Relaxed structures from a DFT study of a free-standing (11-20) film of 4 cation layers cut from hexagonal (P-3m1) La2O3; indexed on a 3.9 × 3.9 × 6.1 Å cell, bare

They can include metastable forms, forms that only their symmetry keeps from distorting, and reference structures, such as a clean host or a free molecule. Many lattices were held, and may come from another functional. Learned potentials proposed many of the starting structures, and made any amorphous part.

A film (8 La and 12 O atoms), relaxed in r2SCAN+rVV10:
20
Lattice="6.0785 0 0 0 6.8025 0 0 0 20" pbc="T T F"
O 3.878 2.32 6.99
O 2.223 4.496 7.023
La 1.589 2.288 7.131
La 4.551 4.596 7.186
O 6.004 6.69 7.46
O 0.019 3.412 8.776
La 4.596 1.156 8.873
La 1.484 5.642 8.924
O 2.14 1.172 8.965
O 3.901 5.63 9.052
O 3.901 2.228 10.95
O 2.141 4.572 11.036
La 1.484 2.24 11.078
La 4.596 4.556 11.128
O 0.02 0.01 11.225
O 6.005 3.29 12.541
La 4.551 1.194 12.816
La 1.588 5.688 12.869
O 2.223 1.095 12.979
O 3.878 5.721 13.01

A film (8 La and 12 O atoms), relaxed in r2SCAN+rVV10:
20
Lattice="6.0785 0 0 0 6.8025 0 0 0 20.3" pbc="T T F"
O 4.903 2.519 7.008
O 2.192 4.292 7.219
La 1.108 2.276 7.285
La 4.481 4.701 7.281
O 5.966 6.628 7.647
O 2.182 1.213 8.934
La 4.537 1.149 9.072
La 1.438 5.633 9.155
O 3.821 5.647 9.237
O 0.068 3.471 9.304
O 0.081 0.066 11
O 3.82 2.24 11.071
La 1.437 2.231 11.15
La 4.536 4.549 11.232
O 2.181 4.61 11.368
O 5.963 3.228 12.658
La 4.475 1.305 13.033
La 1.105 5.682 13.013
O 2.188 0.897 13.092
O 4.898 5.925 13.292

A film (8 La and 12 O atoms), relaxed in r2SCAN+rVV10:
20
Lattice="6.0785 0 0 0 6.8025 0 0 0 20.2" pbc="T T F"
O 3.91 2.337 6.996
La 1.636 2.318 7.135
O 2.203 4.488 7.116
La 4.55 4.616 7.277
O 5.962 6.635 7.53
La 4.611 1.167 8.928
O 6.025 3.465 8.944
O 2.155 1.214 8.957
La 1.453 5.677 9.048
O 3.848 5.649 9.152
O 0.109 0.045 10.977
O 3.858 2.241 10.994
La 1.474 2.188 11.101
La 4.52 4.54 11.139
O 2.163 4.579 11.231
O 5.994 3.231 12.562
La 4.511 1.273 12.929
La 1.101 5.642 12.908
O 2.219 0.872 12.986
O 4.885 5.881 13.204
